Relaxed crystal structures

As2TeS2 (C2), relaxed in r2SCAN+rVV10:
{"group": "C2", "cell": {"a": 11.981, "b": 4.355, "c": 12.255, "beta": 124.25}, "sites": [["As", "4c", 0.1828, 0.358, 0.0656], ["As", "4c", 0.1775, 0.3669, 0.3595], ["S", "4c", 0.1184, 0.0109, 0.8985], ["S", "4c", 0.1213, 0.0253, 0.4619], ["Te", "4c", 0.2004, 0.512, 0.7206]]}

CuAsS (Imm2), relaxed in r2SCAN+rVV10:
{"group": "Imm2", "cell": {"a": 11.269, "b": 3.774, "c": 5.369}, "sites": [["As", "2a", 0, 0, 0.985], ["As", "2b", 0, 0.5, 0.2777], ["Cu", "4c", 0.3258, 0, 0.0161], ["S", "4c", 0.1691, 0, 0.7547]]}

As4Te3S3 (P1), relaxed in r2SCAN+rVV10:
{"group": "P1", "cell": {"a": 6.284, "b": 4.386, "c": 12.429, "alpha": 89.26, "beta": 119.34, "gamma": 71.03}, "sites": [["As", "1a", 0.378, 0.443, 0.0768], ["As", "1a", 0.6261, 0.7712, 0.9175], ["As", "1a", 0.3624, 0.4269, 0.357], ["As", "1a", 0.6272, 0.7984, 0.6242], ["Te", "1a", 0.1737, 0.154, 0.8832], ["Te", "1a", 0.6112, 0.9662, 0.2761], ["Te", "1a", 0.3854, 0.5531, 0.7091], ["S", "1a", 0.7577, 0.3701, 0.0824], ["S", "1a", 0.239, 0.1423, 0.4551], ["S", "1a", 0.7487, 0.4037, 0.5256]]}

As2TeS2 (C2), relaxed in r2SCAN+rVV10:
{"group": "C2", "cell": {"a": 12.064, "b": 4.716, "c": 5.501, "beta": 118.25}, "sites": [["As", "4c", 0.1946, 0.407, 0.1613], ["S", "4c", 0.3377, 0.0487, 0.2608], ["Te", "2a", 0, 0.0655, 0]]}

As2TeS2 (C2), relaxed in r2SCAN+rVV10:
{"group": "C2", "cell": {"a": 11.941, "b": 4.702, "c": 7.075, "beta": 132.84}, "sites": [["As", "4c", 0.9043, 0.593, 0.1566], ["S", "4c", 0.8115, 0.9508, 0.2396], ["Te", "2a", 0, 0.9371, 0]]}

As2TeS (Imm2), relaxed in r2SCAN+rVV10:
{"group": "Imm2", "cell": {"a": 7.239, "b": 14.095, "c": 4.24}, "sites": [["As", "8e", 0.2654, 0.0915, 0.5], ["Te", "4d", 0, 0.1412, 0.1062], ["S", "4d", 0, 0.3787, 0.6519]]}

As2TeS2 (Pnn2), relaxed in r2SCAN+rVV10:
{"group": "Pnn2", "cell": {"a": 12.231, "b": 9.889, "c": 4.332}, "sites": [["As", "4c", 0.9735, 0.1758, 0.36], ["As", "4c", 0.266, 0.1946, 0.3704], ["S", "4c", 0.8421, 0.1053, 0.0174], ["S", "4c", 0.397, 0.1297, 0.0233], ["Te", "4c", 0.6167, 0.1905, 0.514]]}

As2TeS2 (Pnn2), relaxed in r2SCAN:
{"group": "Pnn2", "cell": {"a": 12.24, "b": 10.333, "c": 4.475}, "sites": [["As", "4c", 0.9725, 0.1809, 0.36], ["As", "4c", 0.2675, 0.1949, 0.3671], ["S", "4c", 0.8417, 0.1158, 0.0272], ["S", "4c", 0.3977, 0.1338, 0.0308], ["Te", "4c", 0.6175, 0.1939, 0.5279]]}
